Relaxed structures: P4mm PbTiO3(210) on Fm-3m PbS(100)

1 cell of PbTiO3(210) on 2 of PbS(100), with [001] along [011]; the film is strained by +1.7% and −3.5% in the plane and +0.9% along its normal. The learned potential PET-MAD placed the film on the substrate, for up to three pairs of terminations. DFT then relaxed up to 6 Å on each side of the interface, with the rest of the substrate held and the rest of the film rigid, and the same atoms of each slab alone.

The interface (33 O, 27 Pb, 16 S and 11 Ti atoms), relaxed in r2SCAN+rVV10:
87
Lattice="4.2033 0 0 0 8.4066 0 0 0 56" pbc="T T F"
Pb 2.106 2.104 7.141
Pb 2.106 6.307 7.141
S 0.006 0.008 7.187
S 0.006 4.211 7.187
S 2.107 2.099 9.918
S 2.107 6.302 9.918
Pb 0.003 4.201 9.962
Pb 0.003 8.404 9.962
S 0 0 13.071
Pb 2.102 2.102 13.071
S 0 4.203 13.071
Pb 2.102 6.305 13.071
Pb 0 0 16.043
S 2.102 2.102 16.043
Pb 0 4.203 16.043
S 2.102 6.305 16.043
S 0 0 19.015
Pb 2.102 2.102 19.015
S 0 4.203 19.015
Pb 2.102 6.305 19.015
Pb 0 0 21.987
S 2.102 2.102 21.987
Pb 0 4.203 21.987
S 2.102 6.305 21.987
S 0.078 4.201 24.761
Pb 2.059 2.054 24.855
S 0.064 0.029 24.998
Pb 2.048 6.338 24.993
Pb 3.93 4.107 27.659
S 1.893 6.095 27.99
S 1.825 2.374 28.506
Pb 0.373 8.213 28.5
O 3.89 4.152 30.194
Ti 1.453 4.173 30.425
O 1.577 8.362 30.441
Pb 3.288 1.454 31.176
O 1.713 5.72 31.311
O 1.693 3.124 31.909
Ti 1.359 7.46 32.022
O 3.779 7.456 32.161
O 1.792 0.709 32.988
Pb 3.396 5.035 32.973
Ti 1.381 2.364 33.838
O 3.821 2.386 33.767
O 1.736 6.591 33.871
O 1.752 4.063 34.644
Pb 3.357 8.25 34.683
O 1.715 1.541 35.571
Ti 1.382 5.744 35.571
O 3.802 5.746 35.57
Pb 3.349 3.221 36.449
O 1.747 7.427 36.449
Ti 1.382 0.7 37.329
O 3.802 0.702 37.328
O 1.715 4.904 37.329
O 1.747 2.383 38.207
Pb 3.349 6.583 38.208
Ti 1.382 4.062 39.087
O 3.802 4.064 39.086
O 1.715 8.266 39.087
Pb 3.349 1.539 39.966
O 1.747 5.746 39.965
O 1.715 3.222 40.845
Ti 1.382 7.425 40.845
O 3.802 7.427 40.844
O 1.747 0.702 41.723
Pb 3.349 4.902 41.724
Ti 1.382 2.381 42.603
O 3.802 2.383 42.602
O 1.715 6.585 42.603
O 1.747 4.065 43.481
Pb 3.349 8.265 43.482
O 3.803 5.726 44.306
Ti 1.357 5.772 44.346
O 1.726 1.582 44.393
Pb 3.381 3.194 45.095
O 1.73 7.434 45.158
O 1.702 4.873 46.066
Ti 1.415 0.537 46.209
O 3.792 0.732 46.26
O 1.687 2.208 47.327
Pb 3.228 6.432 47.625
Ti 1.333 4.058 47.668
O 3.732 3.772 47.78
O 1.714 8.124 47.815
Pb 3.525 1.484 48.448
O 1.705 5.304 48.852

The strained slab of P4mm PbTiO3(210) alone (33 O, 11 Pb and 11 Ti atoms), relaxed in r2SCAN+rVV10:
55
Lattice="4.2033 0 0 0 8.4066 0 0 0 32" pbc="T T F"
O 3.926 3.94 6.596
O 1.538 0.147 7.02
Ti 1.429 4.155 7.035
Pb 3.45 1.315 7.661
O 1.662 5.762 7.699
O 1.677 3.166 8.503
Ti 1.371 7.527 8.462
O 3.762 7.515 8.655
O 1.771 0.697 9.569
Pb 3.37 5.041 9.586
O 3.818 2.386 10.315
Ti 1.382 2.345 10.38
O 1.724 6.549 10.377
O 1.77 4.054 11.206
Pb 3.343 8.251 11.21
O 1.716 1.532 12.113
Ti 1.383 5.734 12.113
O 3.803 5.737 12.112
Pb 3.35 3.211 12.992
O 1.748 7.418 12.991
Ti 1.383 0.691 13.871
O 3.803 0.692 13.87
O 1.716 4.894 13.871
O 1.748 2.374 14.749
Pb 3.35 6.574 14.75
Ti 1.383 4.053 15.629
O 3.803 4.055 15.628
O 1.716 8.257 15.629
Pb 3.35 1.53 16.508
O 1.748 5.737 16.507
O 1.716 3.213 17.387
Ti 1.383 7.416 17.387
O 3.803 7.418 17.387
O 1.748 0.693 18.265
Pb 3.35 4.893 18.266
Ti 1.383 2.372 19.145
O 3.803 2.374 19.145
O 1.716 6.576 19.145
O 1.748 4.055 20.023
Pb 3.35 8.255 20.024
O 3.803 5.717 20.848
O 1.727 1.573 20.935
Ti 1.357 5.763 20.888
Pb 3.382 3.185 21.637
O 1.731 7.425 21.7
O 1.703 4.864 22.608
Ti 1.416 0.528 22.751
O 3.792 0.723 22.802
O 1.688 2.199 23.869
Ti 1.334 4.048 24.21
Pb 3.229 6.423 24.167
O 3.732 3.763 24.323
O 1.715 8.115 24.357
Pb 3.525 1.475 24.991
O 1.706 5.295 25.394

The interface (33 O, 27 Pb, 16 S and 11 Ti atoms), relaxed in r2SCAN+rVV10:
87
Lattice="4.2033 0 0 0 8.4066 0 0 0 56" pbc="T T F"
Pb 2.106 2.104 6.95
Pb 2.106 6.307 6.95
S 0.006 0.008 6.996
S 0.006 4.211 6.996
S 2.107 2.099 9.727
S 2.107 6.302 9.727
Pb 0.003 4.201 9.771
Pb 0.003 8.404 9.771
S 0 0 12.88
Pb 2.102 2.102 12.88
S 0 4.203 12.88
Pb 2.102 6.305 12.88
Pb 0 0 15.852
S 2.102 2.102 15.852
Pb 0 4.203 15.852
S 2.102 6.305 15.852
S 0 0 18.824
Pb 2.102 2.102 18.824
S 0 4.203 18.824
Pb 2.102 6.305 18.824
Pb 0 0 21.796
S 2.102 2.102 21.796
Pb 0 4.203 21.796
S 2.102 6.305 21.796
S 0 8.372 24.694
Pb 2.096 2.063 24.838
Pb 2.094 6.346 24.806
S 4.196 4.199 24.937
S 2.072 2.024 27.663
Pb 4.194 4.23 27.681
Pb 0.001 0.006 27.76
S 2.074 6.217 27.842
O 0.219 8.191 30.062
Pb 2.138 3.403 30.613
Pb 1.904 6.822 30.855
O 0.231 5.283 31.221
O 2.292 1.126 31.326
Ti 4.103 0.92 31.466
O 0.216 2.745 31.712
O 2.344 4.245 32.817
Ti 4.174 4.477 32.858
O 0.218 0.12 33.029
O 0.227 5.944 33.929
Pb 1.959 1.79 34.016
O 0.265 3.373 34.654
Ti 4.104 7.618 34.748
O 2.346 7.668 34.799
O 0.305 0.905 35.635
Pb 1.877 5.14 35.557
O 2.361 2.59 36.474
Ti 4.145 2.588 36.475
O 0.274 6.792 36.475
Pb 1.909 0.065 37.354
O 0.306 4.272 37.353
O 0.274 1.748 38.233
O 2.361 5.953 38.233
Ti 4.145 5.951 38.233
Pb 1.909 3.428 39.112
O 0.306 7.634 39.111
O 2.361 0.909 39.991
Ti 4.145 0.907 39.992
O 0.274 5.111 39.991
O 0.306 2.59 40.87
Pb 1.909 6.79 40.87
O 0.274 0.067 41.749
O 2.361 4.271 41.749
Ti 4.145 4.269 41.75
Pb 1.909 1.746 42.628
O 0.306 5.953 42.628
O 0.274 3.429 43.508
O 2.361 7.634 43.507
Ti 4.145 7.632 43.508
O 0.338 0.907 44.409
Pb 1.9 5.112 44.423
Ti 4.143 2.617 45.245
O 0.284 6.817 45.246
O 2.38 2.571 45.294
O 0.329 4.266 46.048
Pb 1.925 8.318 46.032
O 2.317 5.843 46.968
O 0.234 1.797 47.114
Ti 4.125 5.839 47.165
O 0.209 7.596 47.924
Pb 2.004 3.647 47.982
Ti 4.187 0.803 48.58
O 0.096 4.807 48.607
O 2.481 1.003 49.017

The strained slab of P4mm PbTiO3(210) alone (33 O, 11 Pb and 11 Ti atoms), relaxed in r2SCAN+rVV10:
55
Lattice="4.2033 0 0 0 8.4066 0 0 0 32" pbc="T T F"
O 0.242 8.094 6.597
Pb 2.068 3.491 6.986
O 0.241 5.27 7.638
O 2.261 1.212 7.691
Ti 4.068 0.921 7.788
Pb 1.747 6.959 7.852
O 0.207 2.777 8.09
O 2.318 4.224 9.18
Ti 4.152 4.425 9.234
O 0.244 0.117 9.394
O 0.256 5.946 10.279
Pb 1.944 1.784 10.351
O 0.255 3.371 11.032
Ti 4.107 7.61 11.117
O 2.347 7.651 11.141
Pb 1.862 5.125 11.935
O 0.299 0.893 12.004
O 2.354 2.58 12.844
Ti 4.137 2.578 12.844
O 0.267 6.782 12.844
Pb 1.901 0.055 13.723
O 0.299 4.261 13.722
O 0.267 1.738 14.602
O 2.354 5.943 14.602
Ti 4.137 5.941 14.602
Pb 1.901 3.418 15.481
O 0.299 7.624 15.481
O 2.354 0.899 16.36
Ti 4.137 0.897 16.361
O 0.267 5.101 16.361
O 0.299 2.58 17.239
Pb 1.901 6.78 17.239
O 0.267 0.057 18.119
O 2.354 4.261 18.118
Ti 4.137 4.259 18.119
Pb 1.901 1.736 18.997
O 0.299 5.943 18.997
O 0.267 3.419 19.877
O 2.354 7.624 19.876
Ti 4.137 7.622 19.877
O 0.331 0.897 20.778
Pb 1.893 5.102 20.792
Ti 4.135 2.607 21.614
O 0.277 6.807 21.615
O 2.373 2.56 21.664
O 0.321 4.256 22.417
Pb 1.917 8.307 22.402
O 2.309 5.832 23.337
O 0.226 1.787 23.484
Ti 4.117 5.829 23.534
O 0.202 7.586 24.293
Pb 1.996 3.637 24.351
Ti 4.18 0.793 24.949
O 0.088 4.797 24.976
O 2.473 0.992 25.387
